Relaxed crystal structures

TiSn9O20 (C2/m), relaxed in r2SCAN+rVV10:
{"group": "C2/m", "cell": {"a": 14.36, "b": 6.685, "c": 7.405, "beta": 92.38}, "sites": [["Ti", "2a", 0, 0, 0], ["Sn", "2c", 0, 0, 0.5], ["Sn", "4i", 0.1976, 0, 0.1989], ["Sn", "4i", 0.1994, 0, 0.7016], ["Sn", "4i", 0.3992, 0, 0.4014], ["Sn", "4i", 0.4012, 0, 0.9022], ["O", "4g", 0, 0.2985, 0], ["O", "4i", 0.0565, 0, 0.247], ["O", "4i", 0.1329, 0, 0.9427], ["O", "4i", 0.2598, 0, 0.4556], ["O", "4i", 0.338, 0, 0.1451], ["O", "4i", 0.4618, 0, 0.6569], ["O", "8j", 0.1009, 0.1947, 0.5951], ["O", "8j", 0.1999, 0.3055, 0.1975]]}

MgSn2O5 (Cmcm), relaxed in r2SCAN+rVV10:
{"group": "Cmcm", "cell": {"a": 3.931, "b": 10.299, "c": 10.187}, "sites": [["Mg", "4c", 0, 0.1881, 0.25], ["Sn", "8f", 0, 0.1355, 0.5668], ["O", "4c", 0, 0.774, 0.25], ["O", "8f", 0, 0.0517, 0.1153], ["O", "8f", 0, 0.306, 0.0643]]}

TiSn2O4 (Pbam), no spin, relaxed in r2SCAN+rVV10:
{"group": "Pbam", "cell": {"a": 8.81, "b": 8.121, "c": 5.901}, "sites": [["Ti", "4f", 0, 0.5, 0.249], ["Sn", "4g", 0.1569, 0.1489, 0], ["Sn", "4h", 0.8271, 0.1352, 0.5], ["O", "8i", 0.3399, 0.8314, 0.2502], ["O", "4g", 0.0951, 0.6253, 0], ["O", "4h", 0.3842, 0.1021, 0.5]]}

KSnO2 (P-1), relaxed in r2SCAN+rVV10:
{"group": "P-1", "cell": {"a": 6.589, "b": 6.557, "c": 7.359, "alpha": 96.47, "beta": 115.82, "gamma": 102.58}, "sites": [["K", "2i", 0.237, 0.0258, 0.24], ["K", "2i", 0.2557, 0.548, 0.5119], ["Sn", "2i", 0.2395, 0.5098, 0.0008], ["Sn", "2i", 0.2841, 0.0996, 0.7584], ["O", "2i", 0.0148, 0.328, 0.0915], ["O", "2i", 0.0829, 0.3047, 0.7154], ["O", "2i", 0.4602, 0.7122, 0.2931], ["O", "2i", 0.4789, 0.3058, 0.0592]]}

Sn6SiO8 (P63mc), relaxed in r2SCAN+rVV10:
{"group": "P6_3mc", "cell": {"a": 7.259, "c": 11.751}, "sites": [["Sn", "6c", 0.171, 0.829, 0], ["Sn", "6c", 0.4953, 0.5047, 0.2441], ["Si", "2b", "1/3", "2/3", 0.4998], ["O", "2b", "1/3", "2/3", 0.3601], ["O", "2b", "1/3", "2/3", 0.9792], ["O", "6c", 0.1916, 0.8084, 0.1758], ["O", "6c", 0.4566, 0.5434, 0.5472]]}

Rb2Sn2O3 (R-3m), relaxed in r2SCAN+rVV10:
{"group": "R-3m", "cell": {"a": 6.071, "c": 14.886}, "sites": [["Rb", "3a", 0, 0, 0], ["Rb", "3b", 0, 0, 0.5], ["Sn", "6c", 0, 0, 0.2375], ["O", "9d", 0.5, 0, 0.5]]}

Cs2Sn2O3 (Pnma), relaxed in r2SCAN+rVV10:
{"group": "Pnma", "cell": {"a": 13.623, "b": 6.087, "c": 8.839}, "sites": [["Cs", "4c", 0.0934, 0.25, 0.1662], ["Cs", "4c", 0.3701, 0.25, 0.9693], ["Sn", "4c", 0.1318, 0.25, 0.7221], ["Sn", "4c", 0.303, 0.25, 0.4226], ["O", "4c", 0.1587, 0.25, 0.4944], ["O", "8d", 0.2264, 0.5026, 0.7691]]}
